Relaxed structures: amorphous SiO2/HfO2 with an oxide layer of 75% Ti and 25% B

Each slab has the added oxide between SiO2 below and HfO2 above. Learned potentials melted, quenched and relaxed it. DFT then relaxed only its middle, for up to 12 steps.

A slab (B2Hf24O111Si24Ti6), relaxed in r2SCAN:
167
Lattice="10.5 0 0 0 10.5 0 0 0 29" pbc="T T F"
O 2.104 0.169 5.419
O 1.002 2.716 5.356
O 2.278 7.878 5.378
O 9.487 4.816 5.473
O 1.642 5.239 5.485
O 3.65 2.209 5.621
O 10.461 9.365 5.681
Si 0.465 4.179 5.898
Si 2.14 1.703 5.971
Si 1.547 9.244 5.96
O 7.857 9.764 6.027
O 6.905 5.936 6.121
O 4.192 6.049 6.063
Si 2.596 6.413 6.083
O 9.032 7.354 6.064
O 5.622 3.816 6.22
Si 8.516 5.862 6.334
O 6.033 1.217 6.393
Si 9.152 8.893 6.492
Si 4.952 2.414 6.569
Si 5.515 5.344 6.736
Si 6.982 0.121 7.095
O 0.287 3.91 7.488
O 2.01 1.713 7.607
O 2.138 6.531 7.638
O 1.738 9.137 7.563
O 8.753 5.523 7.898
O 6.092 9.52 7.925
O 8.085 0.843 8.079
O 4.447 2.524 8.119
O 9.304 9.105 8.128
O 5.449 5.414 8.372
O 3.814 0.083 8.487
Si 2.284 7.912 8.46
Si 3.244 1.565 8.649
Si 9.769 4.477 8.589
O 3.886 8.082 8.709
Si 4.805 9.402 8.896
Si 8.959 10.354 9.124
O 6.472 3.108 9.183
O 9.149 3.255 9.453
O 0.096 5.409 9.57
Si 5.864 4.563 9.672
O 1.478 7.652 9.864
O 10.326 0.219 10.014
O 2.903 2.022 10.125
Si 7.727 3.281 10.202
O 5.232 9.681 10.402
O 7.906 10.149 10.35
O 7.257 4.827 10.572
Si 0.975 6.255 10.574
O 4.673 4.583 10.725
O 2.235 5.336 10.948
O 7.566 2.172 11.344
Si 0.148 0.328 11.643
Si 7.754 0.592 11.672
Si 2.815 1.857 11.724
Si 3.484 4.799 11.783
O 0.049 6.422 11.889
O 1.249 1.484 11.953
Si 4.997 10.019 11.953
O 3.862 0.679 12.175
O 9.218 0.622 12.39
O 3.16 3.306 12.402
O 6.462 0.049 12.499
O 0.731 9.574 12.533
O 4.537 8.601 12.558
O 3.833 5.946 12.879
O 6.279 6.59 13.077
Si 10.323 5.674 13.31
Si 4.782 7.197 13.347
O 10.111 4.04 13.389
O 9.042 6.33 14.028
O 1.246 5.889 14.076
B 9.247 3.499 14.335
O 9.229 9.132 14.283
Ti 7.283 5.76 14.364
Ti 0.494 9.58 14.358
O 7.986 3.962 14.467
O 1.814 0.419 14.802
O 4.42 7.694 14.862
O 9.766 2.472 15.182
O 1.569 8.374 15.299
O 5.699 5.273 15.365
O 5.357 2.498 15.537
O 7.057 7.359 15.452
O 4.78 10.34 15.593
Ti 1.73 6.453 15.692
Ti 8.134 8.824 15.653
O 7.593 0.18 15.9
O 2.568 3.18 16.03
Hf 1.188 1.878 16.099
Hf 3.076 9.686 16.105
O 3.312 5.809 16.221
Hf 4.375 4.024 16.272
O 10.346 0.099 16.387
Ti 5.903 1.047 16.37
Hf 5.222 6.966 16.576
Ti 8.812 1.461 16.681
O 0.51 5.711 16.727
O 9.367 8.262 16.792
O 7.493 2.398 17.343
O 2.305 0.599 17.434
O 3.595 8.265 17.432
O 10.422 2.349 17.736
O 8.056 5.68 17.744
O 6.325 8.245 17.677
O 5.089 5.027 17.884
Hf 9.797 6.613 18.016
O 5.506 1.077 18.114
Hf 10.279 9.669 18.287
O 8.692 0.447 18.434
O 1.018 7.963 18.43
B 10.248 2.666 19.093
O 9.012 8.347 19.183
Hf 7.112 1.418 19.31
O 3.5 3.001 19.314
Hf 2.776 8.267 19.367
Hf 2.597 1.177 19.487
O 8.954 2.946 19.531
Hf 7.914 4.758 19.49
Hf 7.094 8.225 19.456
Hf 4.384 4.693 19.702
O 3.466 6.457 19.719
O 3.621 10.028 19.735
O 9.611 5.745 19.762
O 0.972 10.231 19.835
O 0.843 2.634 19.891
O 6.272 3.273 19.954
O 6.4 6.314 20
O 6.532 10.045 20.017
O 2.319 1.236 21.623
O 7.566 1.232 21.611
O 2.322 4.734 21.629
O 7.569 4.739 21.613
O 2.319 8.229 21.622
O 7.567 8.231 21.617
O 5.039 1.225 21.811
O 10.294 1.235 21.812
O 5.044 4.728 21.82
O 10.295 4.731 21.817
O 5.042 8.225 21.817
O 10.293 8.233 21.811
Hf 0.912 2.983 22.111
Hf 6.155 2.977 22.095
Hf 0.913 6.482 22.108
Hf 6.161 6.478 22.105
Hf 0.91 9.982 22.102
Hf 6.156 9.977 22.1
Hf 3.575 1.224 23.208
Hf 8.822 1.232 23.196
Hf 3.578 4.725 23.213
Hf 8.822 4.731 23.2
Hf 3.575 8.223 23.208
Hf 8.825 8.232 23.199
O 2.283 2.976 23.586
O 4.726 2.971 23.63
O 7.53 2.984 23.562
O 9.97 2.98 23.632
O 2.283 6.484 23.585
O 4.726 6.473 23.635
O 7.532 6.483 23.579
O 9.972 6.484 23.626
O 2.283 9.981 23.574
O 4.726 9.974 23.633
O 7.531 9.988 23.569
O 9.972 9.982 23.625

A slab (B2Hf24O111Si24Ti6), relaxed in r2SCAN:
167
Lattice="10.5 0 0 0 10.5 0 0 0 29" pbc="T T F"
O 3.56 4.599 5.264
O 1.228 3.155 5.467
O 6.222 5.467 5.518
O 5.62 2.829 5.59
O 1.014 5.761 5.617
O 0.452 0.403 5.861
Si 5.069 4.354 5.91
Si 2.032 4.522 5.916
O 8.871 6.285 5.932
O 6.392 0.08 5.975
O 6.923 8.059 6.039
O 0.21 8.219 6.122
Si 7.275 6.494 6.273
Si 0.953 1.858 6.428
Si 10.4 6.647 6.418
Si 6.131 1.59 6.542
Si 10.399 9.663 6.794
Si 7.186 9.444 6.854
O 2.431 1.623 7.037
O 8.786 9.761 6.964
O 7.603 1.926 7.101
O 10.278 2.245 7.482
O 4.848 4.446 7.517
O 2.263 4.556 7.528
O 5.017 1.381 7.696
O 8.531 4.134 7.857
O 7.056 6.276 7.864
Si 8.781 2.547 7.989
O 0.083 6.417 8.028
Si 3.51 1.493 8.229
O 0.661 9.747 8.24
O 6.623 9.384 8.389
Si 3.548 4.322 8.486
Si 7.683 5.137 8.795
O 3.064 0.186 9.039
O 3.448 2.837 9.134
O 8.75 2.25 9.572
Si 10.189 6.523 9.581
O 3.835 5.332 9.689
O 6.494 4.567 9.775
O 8.813 5.719 9.847
Si 0.201 9.474 9.794
O 9.943 8.071 9.96
O 9.767 0.093 10.51
O 0.948 5.967 10.485
Si 2.982 10.132 10.538
Si 5.217 5.176 10.551
O 1.554 9.403 10.691
Si 9.607 1.67 10.792
O 4.092 9.029 10.928
O 0.647 2.256 10.987
O 5.51 6.675 11.052
O 3.052 0.954 11.519
O 4.745 4.169 11.744
Si 4.444 7.679 11.732
Si 1.695 5.943 11.913
O 3.091 6.79 12.021
O 8.851 2.154 12.145
Ti 2.025 2.302 12.133
O 1.794 4.342 12.5
O 6.314 2.478 12.953
O 5.261 8.183 13.046
Si 5.003 3.417 13.132
O 0.733 6.457 13.111
O 7.159 9.629 13.522
O 1.239 1.47 13.599
O 3.664 2.574 13.621
Ti 7.975 2.772 13.628
B 5.853 9.221 13.666
O 7.989 4.623 13.888
O 5.297 4.47 14.332
Hf 0.638 4.904 14.344
O 9.119 0.811 14.374
O 9.956 3.173 14.469
Si 0.014 1.656 14.644
O 9.262 8.666 14.639
O 5.134 9.908 14.6
Si 8.259 9.927 14.672
B 8.244 5.291 15.052
O 9.471 5.88 15.252
Ti 2.961 2.364 15.432
O 1.923 3.835 15.392
O 7.168 2.607 15.482
O 3.095 8.405 15.58
O 1.262 6.53 15.78
Si 4.182 9.6 15.826
Ti 5.989 3.843 15.882
O 3.395 0.486 16.11
O 0.743 1.372 16.059
O 7.365 5.336 16.119
Hf 10.127 7.797 16.104
O 7.675 10.083 16.174
O 4.353 2.962 16.299
O 3.892 5.998 16.44
Si 2.717 7.047 16.352
O 0.008 9.499 17.036
O 4.937 9.376 17.26
Ti 0.664 0.587 17.786
O 2.346 1.897 17.927
O 5.928 4.253 17.897
O 9.381 7.018 17.883
O 2.17 7.282 17.916
Hf 7.588 0.374 17.97
O 9.338 1.368 18.01
O 9.423 4.372 18.016
O 5.852 1.376 18.084
Hf 3.907 0.453 18.246
O 2.331 4.653 18.247
O 5.939 6.767 18.154
Hf 7.644 5.512 18.293
Hf 4.253 5.489 18.369
O 2.118 9.996 18.384
Hf 0.561 5.488 18.48
O 7.585 9.228 19.111
Hf 5.898 2.84 19.54
Hf 9.368 2.833 19.517
Hf 5.794 8.173 19.511
Hf 2.33 3.02 19.567
Ti 9.359 8.136 19.637
Hf 2.216 8.423 19.6
O 7.596 4.037 19.715
O 4.149 9.362 19.683
O 4.212 4.014 19.774
O 0.236 9.229 19.775
O 0.611 1.568 19.855
O 0.532 4.086 19.906
O 4.039 6.819 19.93
O 7.622 1.511 19.95
O 4.041 1.558 19.983
O 0.566 6.793 19.987
O 7.702 6.778 19.984
O 2.328 2.668 21.633
O 5.831 2.671 21.63
O 9.322 2.674 21.634
O 2.344 7.917 21.626
O 5.838 7.92 21.626
O 9.33 7.922 21.632
O 2.333 0.142 21.822
O 5.837 0.145 21.821
O 9.335 0.144 21.824
O 2.337 5.39 21.825
O 5.837 5.392 21.828
O 9.337 5.396 21.836
Hf 0.584 1.258 22.115
Hf 4.085 1.259 22.11
Hf 7.585 1.263 22.113
Hf 0.589 6.505 22.115
Hf 4.088 6.508 22.112
Hf 7.585 6.511 22.118
Hf 2.334 3.921 23.218
Hf 5.833 3.922 23.218
Hf 9.332 3.922 23.222
Hf 2.339 9.17 23.211
Hf 5.838 9.173 23.21
Hf 9.336 9.174 23.216
O 0.579 2.626 23.588
O 4.084 2.628 23.585
O 7.578 2.629 23.591
O 0.589 5.068 23.648
O 4.083 5.071 23.643
O 7.583 5.072 23.648
O 0.594 7.876 23.582
O 4.092 7.878 23.584
O 7.582 7.881 23.59
O 0.587 10.317 23.641
O 4.086 10.321 23.636
O 7.588 10.323 23.638

A slab (B2Hf24O111Si24Ti6), relaxed in r2SCAN:
167
Lattice="10.5 0 0 0 10.5 0 0 0 29" pbc="T T F"
O 8.038 7.598 5.33
O 1.297 8.131 5.416
O 9.515 9.741 5.353
O 1.614 5.299 5.533
O 1.598 0.231 5.58
O 8.597 4.931 5.716
O 2.584 2.646 5.83
O 6.602 9.758 5.809
Si 0.568 9.525 5.913
Si 8.099 9.102 5.96
O 4.185 0.449 6.291
O 0.085 3.268 6.328
Si 1.607 3.85 6.338
Si 8.619 6.443 6.294
Si 1.216 6.733 6.256
Si 2.69 1.112 6.413
O 10.165 6.702 6.696
Si 9.147 3.828 6.792
Si 5.559 10.349 6.949
O 7.977 2.748 6.957
O 0.426 9.484 7.54
O 2.138 6.81 7.592
O 8.351 9.051 7.572
O 6.371 1.012 7.696
O 7.773 6.522 7.667
O 2.039 4.202 7.856
O 2.243 1.185 7.982
O 9.152 0.88 8.157
Si 7.746 1.691 8.153
O 5.19 9.317 8.181
O 9.245 4.48 8.3
Si 9.56 9.828 8.327
Si 2.451 5.575 8.604
Si 8.066 5.465 8.847
O 4.051 5.562 8.85
O 6.657 4.666 8.927
Si 2.642 1.118 9.543
O 7.559 2.149 9.663
Si 5.232 4.839 9.739
Si 4.965 9.515 9.752
O 3.971 0.269 9.857
O 9.595 9.42 9.877
O 1.59 5.673 9.962
O 1.452 0.311 10.269
O 8.275 6.228 10.257
O 2.848 2.519 10.357
O 5.305 3.343 10.389
O 4.512 8.146 10.479
O 6.329 9.945 10.482
Si 6.729 2.734 10.904
O 5.142 5.686 11.1
O 10.14 4.519 11.398
Si 1.103 5.296 11.463
Si 9.395 9.523 11.478
O 7.846 3.691 11.609
Si 5.021 7.179 11.687
Si 8.06 6.861 11.751
Si 1.582 0.049 11.87
Si 6.665 0.063 11.939
B 8.872 4.523 11.878
O 8.259 0.027 11.972
O 6.283 1.623 11.977
Si 2.791 2.774 11.988
O 9.097 8.027 11.964
O 2.067 4.205 12.136
O 6.594 7.412 12.06
O 2.609 9.367 12.232
O 1.192 6.668 12.33
O 0.138 10.05 12.323
O 1.949 1.484 12.54
O 8.531 5.608 12.743
O 4.003 7.24 12.939
O 4.055 2.944 13.011
O 5.916 9.746 13.11
Ti 2.268 7.855 13.261
O 0.12 4.021 14.464
O 9.828 7.246 14.548
O 1.509 9.157 14.601
Si 6.349 9.43 14.661
Ti 4.07 3.186 14.843
Ti 9.534 5.52 14.775
O 7.682 10.294 14.907
O 2.195 6.943 14.989
O 6.614 7.808 14.952
O 2.676 1.922 15.113
O 5.12 5.225 15.323
O 7.837 4.979 15.606
O 5.072 9.867 15.579
Ti 1.077 3.056 15.685
O 2.719 4.213 15.715
Hf 1.986 0.107 15.831
O 0.343 1.238 15.873
O 5.271 2.398 15.877
O 8.37 2.622 15.948
Ti 6.436 6.401 16.052
Hf 3.391 6.025 16.154
Hf 0.453 7.795 16.186
Hf 8.802 0.632 16.334
B 7.769 3.743 16.346
O 10.364 5.776 16.376
O 9.74 9.357 16.69
Hf 5.219 0.755 17.012
O 4.936 7.031 17.055
O 1.628 9.195 17.288
O 7.082 0.122 17.404
O 3.283 0.539 17.37
O 0.751 3.482 17.385
O 7.129 3.848 17.555
O 2.124 6.429 17.686
O 7.307 6.92 17.791
Hf 0.444 5.239 18.277
O 10.23 7.296 18.316
O 9.211 0.811 18.432
Hf 0.165 9.793 18.688
Hf 5.503 7.14 19.014
O 5.123 0.416 19.054
O 3.936 8.403 19.197
O 1.415 0.753 19.293
O 9.225 5.043 19.314
Hf 7.513 0.063 19.382
Hf 8.535 7.168 19.418
Hf 3.178 10.307 19.359
Hf 7.634 3.835 19.457
O 4.057 5.891 19.504
Ti 2.628 6.959 19.592
O 9.061 9.086 19.702
O 7.051 1.959 19.95
O 6.705 5.524 19.94
O 6.681 8.594 19.884
O 1.419 5.529 19.987
O 1.57 8.744 19.959
O 2.759 0.088 21.588
O 8.01 0.088 21.592
O 2.757 3.588 21.59
O 8.009 3.588 21.594
O 2.76 7.088 21.587
O 8.011 7.087 21.593
O 0.231 0.088 21.781
O 5.481 0.088 21.785
O 0.229 3.589 21.785
O 5.479 3.586 21.784
O 0.23 7.088 21.784
O 5.483 7.087 21.784
Hf 1.345 1.839 22.072
Hf 6.597 1.838 22.077
Hf 1.345 5.339 22.071
Hf 6.596 5.336 22.075
Hf 1.347 8.838 22.069
Hf 6.597 8.837 22.074
Hf 4.009 0.086 23.174
Hf 9.262 0.086 23.175
Hf 4.008 3.585 23.175
Hf 9.259 3.587 23.178
Hf 4.01 7.087 23.171
Hf 9.26 7.088 23.177
O 2.714 1.839 23.546
O 2.713 5.342 23.545
O 2.715 8.841 23.544
O 7.965 8.84 23.55
O 5.156 1.837 23.601
O 7.966 1.84 23.552
O 10.407 1.836 23.598
O 5.154 5.335 23.597
O 7.964 5.339 23.551
O 10.407 5.338 23.599
O 5.156 8.836 23.597
O 10.408 8.838 23.597

A slab (B2Hf24O111Si24Ti6), relaxed in r2SCAN:
167
Lattice="10.5 0 0 0 10.5 0 0 0 29" pbc="T T F"
O 3.55 8.438 5.249
O 6.117 7.909 5.311
O 0.806 8.001 5.444
O 8.722 7.001 5.482
O 2.307 5.9 5.691
O 5.354 0.035 5.909
Si 2.321 7.546 5.871
Si 4.986 8.916 5.936
O 6.654 5.325 5.952
Si 7.18 6.887 6.042
O 6.625 2.439 6.313
Si 10.06 7.42 6.348
Si 6.469 0.862 6.833
O 7.717 10.283 6.777
O 0.992 3.598 6.884
Si 6.401 3.985 6.894
Si 1.484 5.181 6.939
O 0.138 6.085 7.109
O 9.618 8.591 7.4
O 4.889 4.062 7.464
O 7.299 7.582 7.527
O 2.421 7.739 7.486
O 4.834 8.659 7.542
Si 8.091 9.01 7.764
O 7.447 4.266 8.093
Si 1.266 2.675 8.219
O 2.571 5.163 8.165
O 0.709 1.144 8.332
Si 3.432 8.661 8.336
O 2.777 10.134 8.329
O 2.889 2.609 8.41
O 6.251 1.048 8.458
Si 3.678 4.028 8.53
O 7.967 9.721 9.235
Si 1.59 0.19 9.291
O 0.719 3.602 9.402
Si 7.781 3.666 9.636
Si 7.212 0.619 9.68
O 8.046 2.037 9.809
O 3.692 8.057 9.8
O 4.052 4.29 10.065
O 0.657 9.6 10.069
O 9.044 4.345 10.393
O 2.165 1.15 10.455
O 6.559 4.145 10.559
Si 0.075 4.015 10.799
O 6.34 0.273 10.984
Si 5.181 4.714 11.128
O 5.183 6.336 11.281
Si 4.117 7.573 11.286
O 0.725 5.365 11.428
Si 0.202 9.508 11.642
O 0.32 2.697 11.751
Si 1.506 1.575 11.875
O 9.169 9.95 11.93
O 2.793 6.99 11.996
O 4.723 8.885 12.027
O 0.393 7.979 12.114
Si 1.259 6.615 12.32
Si 5.756 10.097 12.346
O 1.036 0.139 12.493
O 4.911 3.93 12.533
O 2.731 2.225 12.662
O 5.082 0.849 13.172
O 6.991 9.43 13.19
Si 8.424 10.208 13.361
O 7.875 1.266 13.508
Ti 4.29 2.503 13.456
O 1.145 6.186 13.874
O 9.357 9.845 14.622
O 0.775 3.003 14.919
O 3.162 3.175 14.932
O 4.936 6.654 14.918
Ti 7.225 1.953 15.031
O 5.563 2.898 15.119
B 1.921 3.661 15.218
O 5.104 8.971 15.184
B 5.656 7.733 15.314
O 9.674 7.397 15.503
O 7.244 4.894 15.613
Ti 0.745 6.366 15.635
O 8.786 2.485 15.654
O 9.774 4.921 15.843
Ti 0.163 9.361 15.932
Si 10.092 3.322 16.022
O 1.859 4.771 16.044
O 6.858 7.577 16.029
O 1.05 0.362 16.132
O 6.663 0.524 16.088
O 3.979 0.651 16.061
Ti 8.366 6.226 16.117
O 1.531 7.979 16.142
Hf 5.413 5.234 16.188
Si 5.23 10.17 16.233
Ti 4.144 2.459 16.586
O 4.079 4.204 17.22
O 0.162 3.004 17.515
O 0.082 9.297 17.827
O 5.431 9.582 17.767
O 5.381 2.114 17.852
O 2.69 2.389 17.928
O 0.481 6.124 17.851
O 5.65 6.214 17.888
O 8.335 6.422 17.921
Hf 1.57 0.681 18.1
O 2.733 9.549 18.146
O 8.061 2.401 18.161
Hf 1.787 4.46 18.236
O 7.986 9.593 18.179
O 2.918 6.204 18.285
Hf 1.633 7.796 18.448
Hf 6.838 7.87 18.369
Hf 6.937 0.851 18.482
O 0.098 0.874 19.408
Hf 9.405 2.717 19.536
Hf 4.321 2.6 19.65
O 0.293 4.335 19.648
Hf 4.447 5.927 19.617
Hf 9.544 6.003 19.595
Hf 9.451 9.547 19.604
Hf 4.161 9.607 19.644
O 5.416 4.22 19.837
O 5.406 7.879 19.762
O 5.459 0.764 19.902
O 0.162 7.81 19.856
O 2.873 0.821 20.003
O 2.912 4.237 19.969
O 8.114 7.8 20.027
O 8.193 0.782 20.119
O 8.319 4.405 20.08
O 2.871 7.945 20.108
O 4.059 2.584 21.72
O 9.308 2.581 21.718
O 4.06 6.073 21.718
O 9.308 6.078 21.718
O 4.062 9.574 21.714
O 9.315 9.576 21.718
O 1.529 2.576 21.909
O 6.78 2.578 21.912
O 1.53 6.075 21.909
O 6.781 6.076 21.915
O 1.534 9.577 21.916
O 6.785 9.575 21.907
Hf 2.646 0.828 22.199
Hf 7.898 0.828 22.195
Hf 2.649 4.327 22.201
Hf 7.898 4.327 22.201
Hf 2.649 7.825 22.196
Hf 7.901 7.826 22.2
Hf 0.06 2.577 23.303
Hf 5.311 2.576 23.305
Hf 0.062 6.076 23.304
Hf 5.311 6.074 23.306
Hf 0.061 9.575 23.305
Hf 5.314 9.574 23.298
O 1.205 0.828 23.728
O 4.015 0.829 23.67
O 6.456 0.824 23.72
O 9.262 0.83 23.671
O 1.209 4.324 23.726
O 4.016 4.334 23.679
O 6.46 4.323 23.73
O 9.266 4.334 23.676
O 1.211 7.824 23.726
O 4.018 7.827 23.669
O 6.461 7.828 23.727
O 9.268 7.828 23.675

A slab (B2Hf24O111Si24Ti6), relaxed in r2SCAN:
167
Lattice="10.5 0 0 0 10.5 0 0 0 29" pbc="T T F"
O 10.174 3.996 5.274
O 0.719 6.55 5.342
O 10.313 9.225 5.435
O 7.575 3.194 5.576
O 9.475 1.37 5.665
O 2.319 4.42 5.653
O 6.128 1.006 5.752
O 4.923 3.544 5.927
Si 0.816 5 5.906
Si 9.132 2.937 5.983
Si 0.765 8.012 6.046
O 2.261 8.677 6.106
O 4.152 6.164 6.195
Si 10.264 0.127 6.319
Si 6.217 2.586 6.253
O 5.412 8.695 6.329
Si 3.755 4.588 6.425
O 3.888 0.28 6.505
O 1.303 0.606 6.535
Si 5.433 10.312 6.646
Si 2.505 10.096 6.908
Si 4.936 7.294 7.071
O 0.504 5.069 7.504
O 6.242 6.45 7.518
O 9.269 3.171 7.587
O 0.287 7.834 7.59
O 9.679 10.195 7.782
O 6.409 2.52 7.878
O 8.171 8.088 7.94
O 3.454 4.271 7.989
O 6.099 10.469 8.129
Si 9.619 8.668 8.34
Si 9.75 4.507 8.372
O 4.032 7.667 8.375
O 8.523 5.543 8.498
Si 7.463 6.754 8.511
O 2.544 9.824 8.5
Si 6.594 1.3 8.94
Si 3.134 8.594 9.38
Si 3.479 4.524 9.57
O 10.209 4.051 9.841
O 5.301 1.485 9.929
O 9.801 8.791 9.912
O 2.09 5.175 10.024
O 6.939 6.931 10.007
O 1.878 7.815 10.008
O 7.709 1.058 10.127
O 4.734 5.422 10.076
O 3.382 3.101 10.29
O 4.05 9.109 10.602
Si 0.781 4.705 10.836
Si 5.93 6.105 10.94
O 0.547 0.524 11.03
Si 4.354 2.076 11.049
Si 10.18 9.663 11.234
O 0.262 6.114 11.417
Si 1.303 7.368 11.466
Si 7.507 0.423 11.69
O 6.228 9.923 11.698
O 3.364 1.011 11.766
O 6.693 4.974 11.793
O 5.406 7.326 11.916
Si 4.985 8.961 11.906
O 1.088 3.551 11.974
O 8.804 10.02 11.96
O 0.502 8.592 12.127
O 5.163 2.842 12.193
Ti 1.659 1.282 12.304
O 2.594 6.976 12.329
Si 5.801 4.14 12.905
O 7.359 1.353 13.003
O 4.604 5.186 13.214
B 1.566 3.794 13.302
Ti 3.988 6.883 13.413
O 4.329 8.886 13.394
O 1.369 0.113 13.556
O 1.903 2.573 13.84
O 1.625 4.97 13.871
O 6.65 3.646 14.157
Ti 7.337 2.035 14.75
O 9.092 2.168 15.043
O 9.527 9.535 15.012
O 3.384 7.072 15.085
O 3.795 0.686 15.243
Ti 0.706 10.121 15.2
O 3.68 3.906 15.403
Hf 3.997 9.214 15.744
Hf 2.753 2.221 15.807
Hf 2.131 5.555 15.785
O 5.983 8.656 15.77
O 5.82 5.841 15.865
O 1.936 9.11 15.909
O 6.994 0.547 15.967
O 9.068 4.702 15.961
O 0.445 6.553 15.989
O 8.271 7.231 16.102
Ti 9.931 3.195 16.311
O 1.149 3.725 16.273
Hf 8.031 9.239 16.257
O 0.904 1.153 16.369
Si 9.452 6.21 16.482
O 6.453 2.883 16.657
Hf 5.077 4.373 16.825
Hf 5.997 7.22 17.278
O 3.145 5.222 17.502
O 4.517 10.254 17.521
Hf 5.893 1.187 17.609
O 4.072 7.898 17.639
O 3.955 2.414 17.666
O 9.387 9.918 17.706
O 9.729 2.732 18.145
O 9.497 6.063 18.092
O 7.285 8.496 18.202
Hf 0.314 0.653 18.383
O 5.507 5.636 18.438
O 1.9 10.166 18.869
O 7.047 0.573 19.018
B 0.052 3.272 19.138
O 1.249 2.527 19.184
Hf 3.69 9.489 19.224
Hf 3.602 6.098 19.298
O 1.617 6.616 19.251
Hf 3.221 2.49 19.606
Ti 10.425 6.302 19.602
Hf 8.325 9.616 19.563
O 10.29 4.311 19.943
O 9.74 0.552 20.023
O 4.314 0.833 19.958
O 4.02 4.209 20.009
O 9.645 7.91 20.048
O 4.382 7.802 20.09
O 3.117 2.542 21.687
O 8.367 2.545 21.692
O 3.108 6.028 21.69
O 8.358 6.029 21.692
O 3.115 9.532 21.689
O 8.367 9.532 21.69
O 0.391 2.534 21.882
O 5.642 2.538 21.885
O 0.385 6.031 21.886
O 5.634 6.037 21.891
O 0.391 9.529 21.878
O 5.637 9.533 21.886
Hf 4.526 0.787 22.174
Hf 9.778 0.781 22.172
Hf 4.521 4.285 22.177
Hf 9.768 4.281 22.178
Hf 4.521 7.784 22.177
Hf 9.773 7.78 22.174
Hf 1.858 2.533 23.27
Hf 7.109 2.537 23.274
Hf 1.853 6.029 23.274
Hf 7.105 6.034 23.278
Hf 1.857 9.529 23.27
Hf 7.107 9.534 23.272
O 3.149 0.785 23.638
O 8.4 0.786 23.639
O 3.145 4.283 23.648
O 3.145 7.782 23.645
O 8.397 7.782 23.643
O 0.71 0.779 23.697
O 5.961 0.785 23.7
O 0.703 4.281 23.704
O 5.954 4.285 23.706
O 8.395 4.285 23.653
O 0.706 7.782 23.702
O 5.956 7.789 23.707
